Relaxed point defects in InBi3S6 (P21/m)

Each is one defect in a periodic cell, named by the atoms that it adds and removes. Nearby atoms may have rearranged, and its site needn't be the most stable one. Unless it was free, the lattice is the bulk crystal's, which may come from another functional.

In in place of one S atom (Bi18In7S35, charge +2, atomic moments summing to 0.7 μB), loosely relaxed in r2SCAN+rVV10:
60
Lattice="0.2737 0 -10.3975 0 -11.7815 0 -12.0033 0 0.1718" pbc="T T T"
Bi -9.905 -8.898 -10.097
S -4.148 -8.766 -10.117
Bi -9.733 -4.89 -10.001
S -4.188 -4.754 -10.045
Bi -9.746 -1.091 -9.993
S -4.219 -0.993 -10.018
S -0.269 -8.888 -9.099
S -0.191 -4.989 -9.095
S -0.202 -0.988 -9.082
In -5.265 -10.759 -8.899
In -5.236 -6.747 -8.871
In -5.501 -2.934 -8.58
S -9.234 -10.831 -8.202
S -9.255 -6.946 -8.211
S -9.235 -2.992 -8.171
In -7.68 -8.867 -7.227
S -3.555 -6.896 -7.072
S -3.429 -2.839 -7.136
S -3.643 -10.652 -7.03
Bi -11.554 -10.835 -6.893
Bi -11.563 -6.905 -6.889
Bi -11.575 -2.984 -6.906
S -6.409 -4.777 -6.665
S -6.467 -0.988 -6.469
S -10.156 -8.843 -5.573
S -10.263 -4.935 -5.577
S -10.265 -1.007 -5.571
Bi -4.093 -4.791 -5.437
Bi -4.115 -0.915 -5.342
Bi -4.052 -8.743 -5.167
S -1.355 -10.927 -4.814
S -1.361 -6.94 -4.799
S -1.346 -3.052 -4.79
Bi -7.737 -2.904 -4.802
Bi -7.779 -10.861 -4.465
Bi -7.804 -6.788 -4.422
Bi -0.114 -8.908 -3.495
Bi -0.055 -4.968 -3.524
Bi -0.074 -1.067 -3.528
S -5.442 -2.925 -3.377
S -5.412 -10.796 -3.267
S -5.411 -6.799 -3.25
S -8.438 -1.015 -2.876
S -8.452 -8.795 -2.81
S -8.455 -4.851 -2.841
S -2.423 -8.897 -2.198
S -2.419 -4.944 -2.185
S -2.434 -1.072 -2.179
In -6.254 -8.776 -1.495
In -6.218 -4.836 -1.527
In -6.219 -0.978 -1.516
S -11.433 -10.875 -1.27
S -11.422 -6.935 -1.267
S -11.38 -3.002 -1.207
Bi -1.903 -10.899 -0.435
Bi -1.882 -6.915 -0.439
Bi -1.899 -3.024 -0.419
S -7.394 -10.758 -0.152
S -7.371 -6.8 -0.096
S -7.408 -2.901 -0.112

In in place of one S atom (Bi18In7S35, charge -2, atomic moments summing to 0.7 μB), relaxed in r2SCAN+rVV10:
60
Lattice="0.2737 0 -10.3975 0 -11.7815 0 -12.0033 0 0.1718" pbc="T T T"
S -4.222 -8.836 -10.212
S -4.387 -4.975 -10.035
S -4.355 -0.966 -10.036
Bi -9.733 -8.779 -9.922
Bi -9.725 -4.859 -9.882
Bi -9.708 -0.94 -9.884
S -0.253 -8.806 -9.062
S -0.252 -4.883 -9.049
S -0.238 -0.937 -9.048
In -5.557 -10.756 -8.776
In -5.584 -6.944 -8.773
In -5.49 -2.961 -8.626
S -9.227 -10.742 -8.102
S -9.248 -6.855 -8.104
S -9.271 -2.915 -8.071
S -3.282 -10.819 -7.205
S -3.299 -6.896 -7.189
S -3.331 -2.974 -7.235
In -6.623 -8.853 -6.959
Bi -11.626 -10.768 -6.845
Bi -11.651 -6.831 -6.839
Bi -11.637 -2.909 -6.841
S -6.342 -4.808 -6.588
S -6.325 -1.123 -6.636
Bi -3.853 -8.858 -5.462
S -10.331 -8.765 -5.549
Bi -3.989 -4.943 -5.497
S -10.342 -4.848 -5.536
Bi -3.987 -0.974 -5.516
S -10.327 -0.919 -5.533
Bi -7.721 -10.81 -4.704
S -1.282 -10.836 -4.663
Bi -7.737 -6.955 -4.726
S -1.287 -6.865 -4.652
Bi -7.717 -2.973 -4.717
S -1.351 -2.967 -4.684
S -5.403 -10.868 -3.411
Bi 0.004 -8.835 -3.381
S -5.421 -6.864 -3.398
Bi -0.022 -4.897 -3.392
Bi -0.022 -0.992 -3.397
S -5.426 -2.963 -3.319
S -8.416 -8.879 -3.016
S -8.477 -4.83 -2.96
S -8.463 -1.073 -2.933
S -2.377 -8.825 -2.158
S -2.432 -4.889 -2.105
S -2.427 -0.975 -2.118
In -6.267 -8.852 -1.608
In -6.33 -4.93 -1.594
In -6.303 -1.008 -1.59
S -11.432 -10.806 -1.148
S -11.443 -6.845 -1.138
S -11.442 -2.923 -1.104
S -7.537 -10.825 -0.361
Bi -1.948 -10.787 -0.362
S -7.57 -6.924 -0.361
Bi -1.972 -6.885 -0.353
Bi -1.928 -2.935 -0.342
S -7.482 -2.975 -0.086

In in place of one Bi atom (Bi17In7S36, charge -2), loosely relaxed in r2SCAN+rVV10:
60
Lattice="0.2737 0 -10.3975 0 -11.7815 0 -12.0033 0 0.1718" pbc="T T T"
S -4.248 -8.825 -10.058
S -4.319 -4.894 -10.092
S -4.308 -0.969 -10.082
Bi -9.785 -4.889 -9.865
Bi -9.782 -0.969 -9.864
Bi -9.724 -8.815 -9.843
S -0.266 -8.821 -9.059
S -0.278 -4.9 -9.059
S -0.271 -0.96 -9.055
In -5.44 -2.933 -8.767
In -5.482 -10.718 -8.614
In -5.484 -6.949 -8.612
S -9.295 -10.798 -8.08
S -9.294 -6.849 -8.081
S -9.27 -2.935 -8.088
S -3.268 -6.748 -7.368
S -3.284 -10.915 -7.343
S -3.347 -2.957 -7.273
S -6.373 -8.83 -6.938
Bi -11.67 -10.77 -6.832
Bi -11.672 -6.854 -6.834
Bi -11.645 -2.925 -6.833
S -6.324 -4.924 -6.74
S -6.33 -0.995 -6.748
Bi -3.932 -4.981 -5.615
Bi -3.937 -0.923 -5.615
S -10.375 -8.786 -5.509
S -10.354 -4.864 -5.545
S -10.356 -0.94 -5.541
In -3.849 -8.831 -5.404
S -1.388 -10.877 -4.69
Bi -7.66 -10.809 -4.701
Bi -7.657 -6.885 -4.72
S -1.39 -6.86 -4.689
Bi -7.708 -2.963 -4.714
S -1.38 -2.981 -4.71
Bi -0.136 -8.845 -3.389
Bi -0.071 -4.924 -3.403
S -5.453 -2.948 -3.371
Bi -0.07 -0.995 -3.403
S -5.424 -10.853 -3.305
S -5.442 -6.834 -3.292
S -8.367 -8.84 -2.997
S -8.435 -4.925 -3.009
S -8.427 -0.977 -3.007
S -2.478 -8.835 -2.111
S -2.448 -4.906 -2.127
S -2.452 -0.989 -2.129
In -6.28 -4.923 -1.575
In -6.263 -0.974 -1.573
In -6.252 -8.841 -1.517
S -11.465 -10.794 -1.172
S -11.46 -6.886 -1.167
S -11.464 -2.947 -1.136
Bi -1.981 -2.955 -0.366
Bi -1.968 -10.809 -0.345
Bi -1.968 -6.88 -0.336
S -7.499 -2.945 -0.17
S -7.458 -10.794 -0.129
S -7.461 -6.896 -0.129
